Relaxed point defects in RuTe2 (Pnnm)

Each is one defect in a periodic cell, named by the atoms that it adds and removes. Nearby atoms may have rearranged, and its site needn't be the most stable one. Unless it was free, the lattice is the bulk crystal's, which may come from another functional.

One Ru vacancy (Ru15Te32, charge +2), loosely relaxed in r2SCAN+rVV10:
47
Lattice="-10.6216 0 0 -5.3108 -6.4196 8.0472 -5.3108 6.4196 8.0472" pbc="T T T"
Te -9.055 -0.891 2.05
Te -3.842 -0.86 2.019
Te -6.786 0.854 2.016
Te -1.576 0.888 2.058
Ru -10.62 0.001 3.922
Te -6.455 -2.351 4.026
Te -11.784 -2.348 4.004
Ru -5.312 0.002 4.043
Te -9.459 2.352 4.015
Te -4.163 2.352 4.04
Ru -13.275 -3.218 6.046
Ru -7.972 -3.207 6.021
Te -14.431 -0.866 6.043
Te -9.143 -0.857 6.028
Te -12.11 0.857 6.019
Te -6.821 0.86 6.041
Ru -13.257 3.217 6.023
Ru -7.952 3.222 6.044
Te -14.783 -4.14 8.038
Te -9.48 -4.06 8.035
Te -6.462 -2.366 8.05
Ru -10.63 0.005 8.043
Ru -5.314 0.003 8.047
Te -9.445 2.349 8.038
Te -14.783 2.37 8.036
Te -6.46 4.145 8.048
Te -11.794 -2.349 8.052
Te -11.761 4.058 8.052
Ru -13.289 -3.224 10.043
Te -14.428 -0.866 10.048
Ru -7.963 3.217 10.042
Ru -7.986 -3.215 10.064
Te -9.147 -0.862 10.058
Te -12.108 0.858 10.067
Te -6.825 0.857 10.053
Ru -13.273 3.211 10.065
Te -17.081 -2.349 12.046
Ru -15.931 0 12.046
Te -11.784 -2.348 12.072
Te -9.455 2.35 12.084
Te -14.786 2.352 12.061
Ru -10.619 0 12.165
Te -19.672 -0.89 14.034
Te -12.189 0.894 14.032
Te -14.455 -0.856 14.069
Te -17.405 0.856 14.068
Ru -15.932 -0.001 16.089

One Ru vacancy (Ru15Te32, charge -2), relaxed in r2SCAN+rVV10:
47
Lattice="-10.6216 0 0 -5.3108 -6.4196 8.0472 -5.3108 6.4196 8.0472" pbc="T T T"
Te -9.119 -0.865 1.98
Te -3.806 -0.845 2.023
Te -6.815 0.848 2.022
Te -1.503 0.868 1.977
Te -11.78 -2.351 3.999
Te -6.479 -2.348 4.026
Ru -10.624 0 4.015
Ru -5.312 -0.001 4.034
Te -9.464 2.349 4.001
Te -4.143 2.345 4.025
Ru -13.264 -3.183 6.037
Ru -7.991 -3.202 6.015
Te -14.433 -0.857 6.038
Te -9.138 -0.856 6.023
Te -12.107 0.861 6.023
Te -6.812 0.861 6.037
Ru -13.257 3.204 6.016
Ru -7.982 3.186 6.038
Te -14.735 -4.102 8.044
Te -9.459 -4.073 8.043
Te -6.448 -2.381 8.044
Te -11.784 -2.347 8.045
Ru -10.625 -0.001 8.044
Ru -5.313 0 8.042
Te -9.46 2.343 8.044
Te -14.796 2.38 8.044
Te -11.785 4.069 8.043
Te -6.508 4.101 8.043
Ru -10.622 6.418 8.046
Te -14.433 -0.858 10.047
Te -6.81 0.86 10.049
Ru -13.265 -3.184 10.051
Ru -7.991 -3.202 10.072
Te -9.137 -0.857 10.063
Te -12.107 0.86 10.065
Ru -13.255 3.204 10.072
Ru -7.981 3.184 10.05
Te -11.781 -2.352 12.088
Te -17.101 -2.348 12.063
Ru -15.934 -0.001 12.054
Ru -10.623 -0.001 12.072
Te -14.764 2.344 12.062
Te -9.462 2.348 12.088
Te -19.74 -0.864 14.109
Te -14.43 -0.845 14.067
Te -17.436 0.848 14.068
Te -12.126 0.867 14.107

One Ru vacancy (Ru15Te32, charge +1, atomic moments summing to 0.8 μB), relaxed in r2SCAN+rVV10:
47
Lattice="-10.6216 0 0 -5.3108 -6.4196 8.0472 -5.3108 6.4196 8.0472" pbc="T T T"
Te -9.078 -0.888 2.045
Te -3.83 -0.852 2.018
Te -6.796 0.848 2.019
Te -1.548 0.884 2.044
Te -11.785 -2.346 4.009
Te -6.464 -2.35 4.029
Ru -10.623 0.001 3.964
Ru -5.312 0.001 4.034
Te -9.46 2.348 4.01
Te -4.159 2.351 4.03
Ru -13.278 -3.22 6.042
Ru -7.979 -3.207 6.022
Te -14.433 -0.865 6.036
Te -9.138 -0.854 6.026
Te -12.108 0.854 6.026
Te -6.812 0.864 6.037
Ru -13.264 3.208 6.021
Ru -7.964 3.22 6.042
Te -14.781 -4.123 8.043
Te -9.47 -4.066 8.043
Te -11.79 -2.353 8.045
Te -6.468 -2.367 8.045
Ru -10.622 0.001 8.044
Ru -5.311 0 8.043
Te -14.778 2.369 8.042
Te -9.455 2.355 8.043
Te -11.775 4.068 8.044
Te -6.465 4.125 8.044
Ru -13.279 -3.222 10.046
Te -14.433 -0.867 10.049
Ru -7.965 3.22 10.047
Ru -7.98 -3.209 10.066
Te -9.138 -0.855 10.063
Te -12.107 0.853 10.063
Te -6.812 0.864 10.05
Ru -13.265 3.207 10.065
Te -17.086 -2.349 12.057
Te -11.785 -2.346 12.078
Ru -15.932 0 12.052
Ru -10.622 0.001 12.124
Te -9.459 2.348 12.08
Te -14.781 2.352 12.058
Te -19.697 -0.885 14.044
Te -12.169 0.885 14.045
Te -14.45 -0.85 14.069
Te -17.416 0.851 14.068
Ru -15.933 0.001 16.09

One Ru vacancy (Ru15Te32, charge -1, atomic moments summing to 0.8 μB), relaxed in r2SCAN+rVV10:
47
Lattice="-10.6216 0 0 -5.3108 -6.4196 8.0472 -5.3108 6.4196 8.0472" pbc="T T T"
Te -9.114 -0.869 2.004
Te -3.812 -0.847 2.019
Te -6.81 0.843 2.019
Te -1.509 0.866 2.001
Te -11.782 -2.347 4.008
Te -6.476 -2.345 4.026
Ru -10.623 0.002 4.01
Ru -5.31 0.001 4.031
Te -4.147 2.349 4.027
Te -9.465 2.352 4.008
Ru -13.272 -3.205 6.038
Ru -7.982 -3.207 6.02
Te -14.438 -0.866 6.038
Te -9.137 -0.858 6.025
Te -12.111 0.855 6.027
Te -6.81 0.861 6.037
Ru -13.261 3.206 6.02
Ru -7.971 3.204 6.037
Te -14.759 -4.108 8.045
Te -9.461 -4.068 8.044
Te -11.789 -2.35 8.045
Te -6.461 -2.375 8.045
Ru -10.622 0.001 8.044
Ru -5.311 0.001 8.043
Te -14.786 2.378 8.044
Te -9.458 2.354 8.043
Te -11.784 4.073 8.044
Te -6.487 4.112 8.043
Te -14.436 -0.866 10.048
Te -6.809 0.861 10.05
Ru -7.97 3.203 10.049
Ru -13.272 -3.206 10.05
Ru -7.983 -3.207 10.069
Te -9.136 -0.859 10.062
Te -12.109 0.854 10.061
Ru -13.26 3.205 10.068
Te -17.099 -2.344 12.062
Te -11.782 -2.348 12.079
Ru -15.931 0.001 12.055
Ru -10.621 0.001 12.079
Te -14.769 2.35 12.061
Te -9.463 2.351 12.08
Te -19.737 -0.868 14.087
Te -14.434 -0.846 14.067
Te -17.432 0.843 14.068
Te -12.13 0.867 14.086
Ru -15.931 0.001 16.09

One Te vacancy (Ru16Te31, charge +2), relaxed in r2SCAN+rVV10:
47
Lattice="-10.6216 0 0 -5.3108 -6.4196 8.0472 -5.3108 6.4196 8.0472" pbc="T T T"
Te -9.161 -0.884 2.01
Te -3.824 -0.858 2.006
Te -1.485 0.838 2.006
Te -6.829 0.873 1.97
Te -11.788 -2.338 4.039
Te -6.472 -2.339 4.017
Ru -10.634 -0.008 4.041
Ru -5.319 0.004 3.996
Te -9.476 2.348 3.986
Te -4.14 2.348 3.999
Ru -13.224 -3.174 5.997
Te -14.433 -0.866 6.002
Te -9.131 -0.844 6.028
Te -12.125 0.864 6.049
Te -6.801 0.866 6.003
Ru -13.285 3.204 6.025
Ru -7.944 3.222 6.002
Ru -7.927 -3.194 6.057
Te -9.453 -4.076 8.047
Te -11.78 -2.341 8.043
Te -6.611 -2.264 8.044
Ru -5.331 -0.064 8.045
Ru -10.612 0.002 8.044
Te -14.766 2.337 8.047
Te -9.458 2.361 8.047
Te -11.79 4.071 8.042
Te -6.499 4.053 8.041
Ru -5.366 6.313 8.043
Ru -10.616 6.417 8.045
Ru -7.924 -3.193 10.033
Te -12.122 0.865 10.042
Ru -13.222 -3.175 10.091
Te -14.431 -0.867 10.086
Te -9.127 -0.842 10.058
Te -6.797 0.867 10.087
Ru -13.279 3.206 10.064
Ru -7.938 3.225 10.087
Ru -10.632 -0.012 12.047
Te -17.096 -2.337 12.077
Te -11.79 -2.34 12.052
Ru -15.938 0.004 12.093
Te -14.761 2.349 12.086
Te -9.473 2.345 12.098
Te -19.78 -0.883 14.079
Te -14.446 -0.858 14.084
Te -12.108 0.836 14.079
Te -17.448 0.876 14.119

One Te vacancy (Ru16Te31, charge -2), relaxed in r2SCAN+rVV10:
47
Lattice="-10.6216 0 0 -5.3108 -6.4196 8.0472 -5.3108 6.4196 8.0472" pbc="T T T"
Te -9.146 -0.846 1.993
Te -3.815 -0.842 2.022
Te -6.823 0.868 1.985
Te -1.438 0.895 1.985
Te -11.803 -2.342 4.038
Te -6.497 -2.342 4.027
Ru -10.625 0.001 4.034
Ru -5.33 -0.001 4.017
Te -4.151 2.348 4.018
Te -9.472 2.352 3.98
Ru -13.245 -3.189 6.026
Ru -7.992 -3.208 6.021
Te -14.463 -0.874 6.043
Te -12.132 0.861 6.029
Te -6.809 0.862 6.041
Ru -13.28 3.219 6.032
Ru -7.983 3.212 6.004
Te -9.123 -0.874 6.053
Te -9.442 -4.058 8.046
Te -6.287 -2.506 8.045
Te -11.819 -2.356 8.044
Ru -15.926 0.033 8.043
Ru -10.634 -0.008 8.044
Te -9.463 2.348 8.046
Te -14.771 2.357 8.045
Te -11.791 4.075 8.043
Te -6.51 4.083 8.043
Ru -5.357 6.349 8.044
Te -14.462 -0.875 10.044
Te -9.121 -0.872 10.033
Te -6.806 0.862 10.047
Ru -13.245 -3.189 10.061
Ru -7.991 -3.207 10.069
Te -12.131 0.86 10.059
Ru -13.278 3.219 10.056
Ru -7.98 3.213 10.085
Te -17.12 -2.34 12.064
Te -11.804 -2.344 12.052
Ru -15.95 0 12.071
Ru -10.625 -0.001 12.054
Te -14.771 2.348 12.07
Te -9.47 2.349 12.108
Te -19.767 -0.844 14.096
Te -14.436 -0.841 14.067
Te -17.444 0.868 14.103
Te -12.059 0.896 14.103
Ru -15.933 0 16.091

One Te vacancy (Ru16Te31, charge -4), loosely relaxed in r2SCAN+rVV10:
47
Lattice="-10.6216 0 0 -5.3108 -6.4196 8.0472 -5.3108 6.4196 8.0472" pbc="T T T"
Te -3.817 -0.851 2.039
Te -9.177 -0.846 1.962
Te -6.802 0.902 1.993
Te -1.413 0.918 1.959
Te -11.801 -2.33 3.992
Te -6.498 -2.338 4.013
Ru -10.621 0.01 4.019
Ru -5.332 0.001 4.04
Te -9.451 2.346 3.981
Te -4.149 2.354 4.036
Ru -13.188 -3.157 6.002
Ru -7.991 -3.197 6.011
Te -14.461 -0.9 6.048
Te -9.137 -0.872 6.048
Te -12.121 0.872 6.013
Ru -13.269 3.222 6.03
Ru -7.995 3.193 6.016
Te -6.811 0.855 6.055
Ru -10.605 -6.416 8.047
Te -9.429 -4.056 8.038
Te -6.281 -2.529 8.048
Ru -15.924 0.006 8.044
Ru -10.644 -0.008 8.043
Te -14.77 2.336 8.035
Te -9.487 2.347 8.036
Ru -5.433 6.293 8.045
Te -11.825 -2.362 8.051
Te -6.53 4.049 8.05
Te -11.809 4.107 8.051
Te -14.464 -0.901 10.042
Te -9.141 -0.877 10.039
Te -6.813 0.849 10.032
Ru -13.203 -3.164 10.086
Ru -8.002 -3.204 10.075
Te -12.122 0.867 10.075
Ru -13.284 3.212 10.057
Ru -8.008 3.182 10.07
Te -17.116 -2.341 12.06
Te -11.799 -2.329 12.081
Ru -15.956 0 12.05
Ru -10.619 0.013 12.071
Te -14.774 2.352 12.063
Te -9.451 2.352 12.12
Te -19.795 -0.841 14.13
Te -14.439 -0.846 14.052
Te -17.418 0.905 14.101
Te -12.035 0.92 14.132

One Te vacancy (Ru16Te31, charge +1, atomic moments summing to 0.8 μB), relaxed in r2SCAN+rVV10:
47
Lattice="-10.6216 0 0 -5.3108 -6.4196 8.0472 -5.3108 6.4196 8.0472" pbc="T T T"
Te -9.163 -0.882 2.009
Te -3.826 -0.853 2.007
Te -1.487 0.846 2.011
Te -6.831 0.879 1.975
Te -11.794 -2.338 4.039
Te -6.481 -2.341 4.021
Ru -10.628 -0.009 4.044
Ru -5.325 0.004 4.002
Te -9.477 2.348 3.991
Te -4.147 2.348 4.006
Ru -13.238 -3.172 6.001
Ru -7.953 -3.209 6.036
Te -14.439 -0.855 6.012
Te -9.117 -0.86 6.045
Te -12.122 0.864 6.043
Te -6.803 0.864 6.021
Ru -13.283 3.208 6.027
Ru -7.954 3.227 6.004
Ru -10.62 -6.413 8.045
Te -9.45 -4.062 8.047
Te -6.458 -2.378 8.043
Te -11.792 -2.336 8.044
Ru -10.617 0 8.044
Ru -5.308 -0.016 8.044
Te -14.762 2.346 8.045
Te -9.458 2.357 8.047
Te -11.788 4.076 8.043
Te -6.497 4.056 8.042
Ru -5.367 6.324 8.044
Te -9.115 -0.859 10.043
Te -12.121 0.864 10.046
Ru -13.236 -3.171 10.087
Ru -7.95 -3.208 10.054
Te -14.439 -0.856 10.075
Te -6.801 0.864 10.067
Ru -13.28 3.209 10.061
Ru -7.949 3.227 10.085
Ru -10.628 -0.01 12.044
Te -17.103 -2.339 12.07
Te -11.795 -2.339 12.053
Ru -15.945 0.005 12.087
Te -14.768 2.349 12.08
Te -9.476 2.347 12.095
Te -19.785 -0.881 14.079
Te -14.448 -0.852 14.083
Te -12.109 0.845 14.077
Te -17.452 0.878 14.114

One Te vacancy (Ru16Te31, charge -1, atomic moments summing to 0.8 μB), loosely relaxed in r2SCAN+rVV10:
47
Lattice="-10.6216 0 0 -5.3108 -6.4196 8.0472 -5.3108 6.4196 8.0472" pbc="T T T"
Te -9.153 -0.852 2.003
Te -3.818 -0.845 2.022
Te -6.822 0.877 1.98
Te -1.467 0.878 1.997
Te -11.809 -2.348 4.041
Te -6.493 -2.34 4.016
Ru -10.633 -0.007 4.039
Ru -5.33 0.007 4.013
Te -9.479 2.346 3.998
Te -4.147 2.353 4.014
Ru -13.253 -3.182 6.026
Ru -7.971 -3.203 6.025
Te -14.454 -0.861 6.033
Te -12.129 0.868 6.032
Te -6.806 0.863 6.041
Ru -13.278 3.222 6.032
Ru -7.961 3.226 6.004
Te -9.116 -0.867 6.057
Ru -10.615 -6.418 8.046
Te -9.439 -4.057 8.037
Te -6.251 -2.542 8.048
Ru -15.925 0.015 8.044
Ru -10.636 -0.005 8.044
Te -14.773 2.349 8.036
Te -9.459 2.347 8.035
Te -6.504 4.089 8.049
Ru -5.354 6.361 8.044
Te -11.812 -2.351 8.054
Te -11.79 4.074 8.053
Te -9.12 -0.869 10.032
Te -6.807 0.859 10.048
Ru -13.271 -3.19 10.064
Ru -7.984 -3.21 10.061
Te -14.456 -0.862 10.056
Te -12.131 0.866 10.057
Ru -13.295 3.214 10.057
Ru -7.975 3.217 10.081
Te -11.808 -2.348 12.031
Te -17.115 -2.341 12.057
Ru -15.952 0.005 12.076
Ru -10.632 -0.005 12.051
Te -9.476 2.348 12.104
Te -14.771 2.352 12.088
Te -19.772 -0.851 14.085
Te -14.439 -0.842 14.069
Te -17.441 0.878 14.111
Te -12.088 0.881 14.092

One Te vacancy (Ru16Te31, charge -3, atomic moments summing to 0.8 μB), relaxed in r2SCAN+rVV10:
47
Lattice="-10.6216 0 0 -5.3108 -6.4196 8.0472 -5.3108 6.4196 8.0472" pbc="T T T"
Te -9.163 -0.841 1.973
Te -3.815 -0.845 2.027
Te -6.812 0.885 1.992
Te -1.418 0.91 1.968
Te -11.802 -2.334 4.018
Te -6.499 -2.34 4.027
Ru -10.622 0.008 4.028
Ru -5.331 0.001 4.028
Te -9.465 2.351 3.977
Te -4.151 2.351 4.026
Ru -13.223 -3.172 6.017
Ru -7.996 -3.206 6.018
Te -14.461 -0.881 6.043
Te -9.129 -0.875 6.05
Te -12.126 0.864 6.025
Te -6.809 0.856 6.049
Ru -13.277 3.219 6.033
Ru -7.994 3.198 6.01
Ru -10.619 -6.418 8.044
Te -9.439 -4.058 8.046
Te -6.277 -2.524 8.045
Te -11.82 -2.354 8.044
Ru -15.923 0.015 8.043
Ru -10.634 -0.007 8.044
Te -14.772 2.344 8.045
Te -9.474 2.347 8.044
Te -11.798 4.089 8.044
Te -6.521 4.058 8.043
Ru -5.404 6.309 8.045
Te -14.46 -0.882 10.044
Te -9.128 -0.874 10.039
Te -6.807 0.856 10.038
Ru -13.224 -3.172 10.07
Ru -7.996 -3.207 10.073
Te -12.126 0.864 10.063
Ru -13.277 3.219 10.056
Ru -7.993 3.198 10.078
Te -17.121 -2.339 12.064
Te -11.802 -2.335 12.071
Ru -15.951 0.001 12.06
Ru -10.622 0.007 12.061
Te -14.772 2.351 12.063
Te -9.464 2.351 12.111
Te -19.784 -0.84 14.116
Te -14.436 -0.845 14.061
Te -17.433 0.885 14.096
Te -12.039 0.91 14.12

One Te vacancy (Ru16Te31, charge -5, atomic moments summing to 0.9 μB), loosely relaxed in r2SCAN+rVV10:
47
Lattice="-10.6216 0 0 -5.3108 -6.4196 8.0472 -5.3108 6.4196 8.0472" pbc="T T T"
Te -3.815 -0.85 2.04
Te -9.185 -0.848 1.953
Te -6.785 0.916 1.987
Te -1.406 0.92 1.961
Te -11.796 -2.322 3.982
Te -6.503 -2.338 4.005
Ru -10.624 0.011 4.02
Ru -5.325 -0.001 4.04
Te -4.147 2.349 4.049
Te -9.449 2.351 3.984
Ru -7.998 -3.201 6.008
Ru -13.172 -3.143 5.986
Te -9.143 -0.878 6.041
Te -12.125 0.863 6.017
Ru -13.269 3.213 6.041
Ru -7.989 3.189 6.021
Te -14.475 -0.912 6.054
Te -6.809 0.85 6.055
Ru -10.579 -6.407 8.044
Te -9.432 -4.048 8.037
Te -6.296 -2.524 8.049
Ru -15.927 0.012 8.046
Ru -10.642 -0.01 8.043
Te -14.772 2.331 8.036
Te -9.488 2.345 8.035
Te -6.534 4.047 8.049
Ru -5.46 6.29 8.044
Te -11.836 -2.355 8.052
Te -11.805 4.115 8.052
Te -14.478 -0.918 10.038
Te -9.148 -0.885 10.047
Te -6.814 0.844 10.035
Ru -13.285 3.204 10.048
Ru -13.185 -3.153 10.104
Ru -8.01 -3.21 10.078
Te -12.128 0.858 10.071
Ru -8.003 3.18 10.064
Ru -15.947 0 12.049
Te -17.126 -2.336 12.068
Te -11.791 -2.323 12.092
Ru -10.623 0.013 12.069
Te -14.773 2.35 12.054
Te -9.444 2.352 12.116
Te -14.435 -0.847 14.049
Te -19.803 -0.843 14.135
Te -17.403 0.923 14.102
Te -12.028 0.923 14.128

One interstitial Ru atom (Ru17Te32, charge +2), loosely relaxed in r2SCAN+rVV10:
49
Lattice="-10.6216 0 0 -5.3108 -6.4196 8.0472 -5.3108 6.4196 8.0472" pbc="T T T"
Te -3.806 -0.883 2.007
Te -1.521 0.883 2.005
Te -9.214 -0.982 2.053
Te -6.731 0.993 2.062
Te -6.474 -2.353 4.016
Te -11.796 -2.33 4.005
Ru -10.633 0.018 3.997
Ru -5.313 -0.007 3.997
Te -4.149 2.343 4.019
Te -9.469 2.361 4.03
Ru -13.267 -3.17 6.013
Ru -7.972 -3.196 6.032
Te -14.448 -0.854 6.034
Te -9.13 -0.849 6.026
Te -12.113 0.861 6.039
Te -6.814 0.859 6.028
Ru -13.284 3.181 6.013
Ru -7.957 3.212 6.03
Ru -13.278 -6.4 8.045
Ru -10.571 -6.397 8.046
Te -14.741 -4.088 8.041
Te -9.451 -4.031 8.041
Ru -10.622 0.003 8.047
Ru -5.317 0.001 8.042
Te -14.762 2.32 8.039
Te -9.451 2.34 8.038
Te -6.491 4.036 8.049
Ru -5.37 6.402 8.044
Te -11.801 -2.315 8.054
Te -6.493 -2.333 8.054
Te -11.824 4.096 8.051
Ru -13.281 -3.175 10.081
Ru -7.985 -3.205 10.061
Te -14.451 -0.854 10.052
Te -9.129 -0.851 10.065
Te -12.115 0.86 10.053
Te -6.813 0.855 10.06
Ru -13.298 3.177 10.078
Ru -7.968 3.204 10.058
Te -17.099 -2.348 12.063
Te -11.794 -2.331 12.073
Ru -15.931 -0.006 12.093
Ru -10.632 0.017 12.092
Te -14.769 2.345 12.085
Te -9.465 2.359 12.073
Te -19.837 -0.985 14.038
Te -17.352 0.989 14.028
Te -14.424 -0.878 14.084
Te -12.138 0.887 14.083

One interstitial Ru atom (Ru17Te32, charge +4), loosely relaxed in r2SCAN+rVV10:
49
Lattice="-10.6216 0 0 -5.3108 -6.4196 8.0472 -5.3108 6.4196 8.0472" pbc="T T T"
Te -9.136 -0.955 1.959
Te -3.786 -0.904 2.011
Te -1.524 0.877 2.017
Te -6.681 0.961 2.117
Te -11.79 -2.352 4.007
Te -6.472 -2.375 4.026
Ru -10.639 -0.007 3.99
Ru -5.294 -0.038 4.003
Te -9.466 2.319 4.012
Te -4.127 2.326 4.047
Ru -7.991 -3.206 6.027
Te -9.134 -0.851 6.004
Te -12.096 0.839 6.027
Te -6.812 0.854 6.021
Ru -13.259 3.163 6.038
Ru -7.957 3.199 6.015
Ru -13.277 -3.246 6.097
Te -14.429 -0.872 6.054
Ru -5.387 -6.41 8.046
Ru -13.346 -5.811 8.041
Te -9.463 -4.068 8.043
Te -14.977 -3.921 8.044
Ru -10.613 -0.012 8.043
Ru -5.333 -0.001 8.044
Te -14.762 2.316 8.038
Te -9.446 2.319 8.034
Ru -10.616 6.414 8.046
Te -11.767 -2.324 8.053
Te -6.637 -2.237 8.051
Te -11.754 4.039 8.054
Te -6.491 4.041 8.053
Ru -13.286 -3.249 9.998
Te -14.433 -0.874 10.035
Ru -8.001 -3.21 10.066
Te -9.139 -0.854 10.084
Te -12.099 0.834 10.061
Te -6.813 0.85 10.068
Ru -13.274 3.154 10.053
Ru -7.977 3.189 10.073
Te -17.086 -2.38 12.054
Te -11.782 -2.352 12.07
Ru -15.915 -0.037 12.087
Ru -10.638 -0.004 12.099
Te -14.753 2.33 12.055
Te -9.474 2.325 12.093
Te -17.297 0.963 13.975
Te -19.763 -0.954 14.132
Te -14.407 -0.905 14.081
Te -12.145 0.877 14.075

One interstitial Ru atom (Ru17Te32, charge -2), loosely relaxed in r2SCAN+rVV10:
49
Lattice="-10.6216 0 0 -5.3108 -6.4196 8.0472 -5.3108 6.4196 8.0472" pbc="T T T"
Te -9.254 -0.97 1.997
Te -3.814 -0.889 2.039
Te -1.51 0.877 2.026
Te -6.583 1.033 2.01
Te -11.806 -2.32 4.011
Te -6.498 -2.337 4.002
Ru -10.624 0.026 4.023
Te -9.443 2.349 4.008
Te -4.141 2.336 4.029
Ru -5.293 -0.021 4.06
Ru -7.979 -3.195 6.015
Ru -13.267 -3.141 6.021
Te -9.137 -0.86 6.023
Te -12.112 0.854 6.04
Te -6.818 0.855 6.029
Ru -13.299 3.174 6.013
Ru -7.956 3.203 6.016
Te -14.468 -0.868 6.053
Ru -13.347 -6.35 8.047
Ru -10.479 -6.417 8.044
Te -14.721 -4.13 8.04
Te -9.414 -4.044 8.04
Ru -10.623 -0.009 8.046
Ru -5.324 0.017 8.04
Te -14.777 2.327 8.034
Te -9.462 2.349 8.036
Ru -5.468 6.336 8.049
Te -11.801 -2.312 8.057
Te -6.51 -2.337 8.051
Te -6.545 4.021 8.054
Te -11.859 4.143 8.052
Te -14.473 -0.868 10.031
Ru -7.993 -3.198 10.075
Ru -13.285 -3.148 10.075
Te -9.136 -0.858 10.068
Te -12.114 0.852 10.05
Te -6.814 0.854 10.056
Ru -13.317 3.165 10.074
Ru -7.975 3.193 10.076
Ru -15.915 -0.021 12.029
Te -17.114 -2.339 12.071
Te -11.802 -2.319 12.066
Ru -10.622 0.028 12.068
Te -14.765 2.338 12.073
Te -9.446 2.355 12.105
Te -14.431 -0.886 14.049
Te -19.877 -0.971 14.099
Te -12.126 0.878 14.069
Te -17.206 1.03 14.08

One interstitial Ru atom (Ru17Te32, charge -4), loosely relaxed in r2SCAN+rVV10:
49
Lattice="-10.6216 0 0 -5.3108 -6.4196 8.0472 -5.3108 6.4196 8.0472" pbc="T T T"
Te -9.159 -0.879 2.032
Te -3.792 -0.889 2.042
Te -1.452 0.869 2.027
Te -6.798 0.857 2.073
Te -11.813 -2.359 4.016
Te -6.505 -2.341 3.982
Ru -10.642 -0.015 4.047
Ru -5.308 -0.007 4.027
Te -4.145 2.336 4.026
Te -9.493 2.331 4.084
Ru -13.413 -3.166 5.889
Ru -7.949 -3.227 5.998
Te -14.505 -0.859 6.018
Te -6.824 0.846 6.029
Te -12.126 0.892 6.013
Ru -13.294 3.198 6.039
Ru -7.944 3.197 6.04
Te -9.169 -0.913 6.068
Ru -11.899 -4.251 8.043
Te -14.625 -4.175 8.043
Te -9.353 -4.183 8.043
Ru -5.349 -0.002 8.046
Ru -10.564 0.072 8.047
Te -14.773 2.315 8.036
Te -9.435 2.365 8.035
Te -6.472 4.051 8.047
Ru -5.319 6.379 8.048
Te -6.487 -2.387 8.05
Te -12.226 -1.855 8.05
Te -11.839 4.07 8.052
Ru -10.494 6.22 8.051
Te -9.174 -0.917 10.027
Ru -13.311 3.192 10.049
Ru -7.956 3.19 10.043
Ru -7.958 -3.231 10.094
Te -14.507 -0.86 10.076
Te -6.827 0.841 10.062
Te -12.127 0.894 10.08
Ru -13.42 -3.167 10.2
Ru -10.644 -0.012 12.047
Te -9.496 2.335 12.012
Te -11.805 -2.361 12.06
Te -17.121 -2.341 12.095
Ru -15.931 -0.004 12.067
Te -14.772 2.342 12.076
Te -17.426 0.861 14.015
Te -19.783 -0.881 14.063
Te -14.415 -0.888 14.054
Te -12.072 0.87 14.07

One interstitial Ru atom (Ru17Te32, charge +1, atomic moments summing to 0.9 μB), loosely relaxed in r2SCAN+rVV10:
49
Lattice="-10.6216 0 0 -5.3108 -6.4196 8.0472 -5.3108 6.4196 8.0472" pbc="T T T"
Te -9.242 -0.986 2.031
Te -3.81 -0.885 2.016
Te -1.518 0.875 2.015
Te -6.699 0.998 2.036
Te -11.794 -2.323 4.009
Te -6.485 -2.35 4.015
Ru -10.625 0.026 4.01
Ru -5.315 -0.014 4.009
Te -4.152 2.338 4.022
Te -9.459 2.365 4.025
Ru -13.264 -3.161 6.017
Ru -7.977 -3.198 6.027
Te -9.13 -0.853 6.025
Te -14.455 -0.848 6.04
Te -12.11 0.854 6.039
Te -6.817 0.854 6.021
Ru -13.287 3.173 6.018
Ru -7.951 3.208 6.025
Ru -13.281 -6.408 8.045
Ru -10.543 -6.37 8.047
Te -14.736 -4.102 8.041
Te -9.438 -4.02 8.041
Ru -10.616 0.007 8.046
Ru -5.328 0.005 8.044
Te -14.768 2.322 8.04
Te -9.451 2.352 8.038
Te -6.508 4.033 8.048
Ru -5.398 6.38 8.043
Te -11.797 -2.309 8.052
Te -6.495 -2.339 8.053
Te -11.83 4.113 8.051
Te -14.456 -0.847 10.048
Ru -13.276 -3.165 10.074
Ru -7.987 -3.208 10.065
Te -9.13 -0.858 10.065
Te -6.816 0.849 10.07
Te -12.109 0.855 10.052
Ru -13.299 3.17 10.074
Ru -7.96 3.2 10.063
Te -17.108 -2.351 12.066
Te -11.793 -2.321 12.07
Ru -15.934 -0.016 12.083
Ru -10.621 0.026 12.079
Te -14.771 2.336 12.082
Te -9.458 2.366 12.076
Te -19.863 -0.989 14.058
Te -14.426 -0.878 14.079
Te -12.135 0.883 14.071
Te -17.32 0.994 14.055

One interstitial Ru atom (Ru17Te32, charge +3, atomic moments summing to 0.9 μB), loosely relaxed in r2SCAN+rVV10:
49
Lattice="-10.6216 0 0 -5.3108 -6.4196 8.0472 -5.3108 6.4196 8.0472" pbc="T T T"
Te -9.153 -0.948 1.942
Te -3.799 -0.903 2.023
Te -1.528 0.868 2.023
Te -6.641 0.953 2.096
Te -11.788 -2.352 4.009
Te -6.472 -2.373 4.03
Ru -10.638 -0.003 4.001
Ru -5.295 -0.036 4.032
Te -9.461 2.319 4.012
Te -4.129 2.331 4.05
Ru -7.99 -3.206 6.027
Te -9.141 -0.858 6.009
Te -12.096 0.842 6.029
Te -6.819 0.848 6.021
Ru -13.258 3.168 6.035
Ru -7.956 3.196 6.013
Ru -13.268 -3.249 6.101
Te -14.429 -0.874 6.058
Ru -10.599 -6.401 8.047
Ru -13.354 -5.811 8.04
Te -9.447 -4.062 8.042
Te -14.978 -3.933 8.044
Ru -10.62 -0.012 8.045
Ru -5.335 0.006 8.043
Te -14.759 2.321 8.036
Te -9.449 2.326 8.035
Ru -5.415 6.415 8.045
Te -11.762 -2.335 8.057
Te -6.635 -2.239 8.052
Te -6.502 4.04 8.052
Te -11.761 4.053 8.051
Ru -13.283 -3.255 9.997
Te -14.436 -0.878 10.031
Ru -8.001 -3.213 10.066
Te -9.145 -0.863 10.081
Te -12.102 0.836 10.061
Te -6.821 0.842 10.067
Ru -13.272 3.16 10.053
Ru -7.972 3.185 10.075
Te -17.089 -2.376 12.048
Te -11.784 -2.348 12.069
Ru -15.917 -0.035 12.059
Ru -10.635 0.001 12.088
Te -14.75 2.332 12.053
Te -9.462 2.326 12.096
Te -17.256 0.955 13.996
Te -19.776 -0.948 14.147
Te -14.418 -0.899 14.068
Te -12.148 0.87 14.066
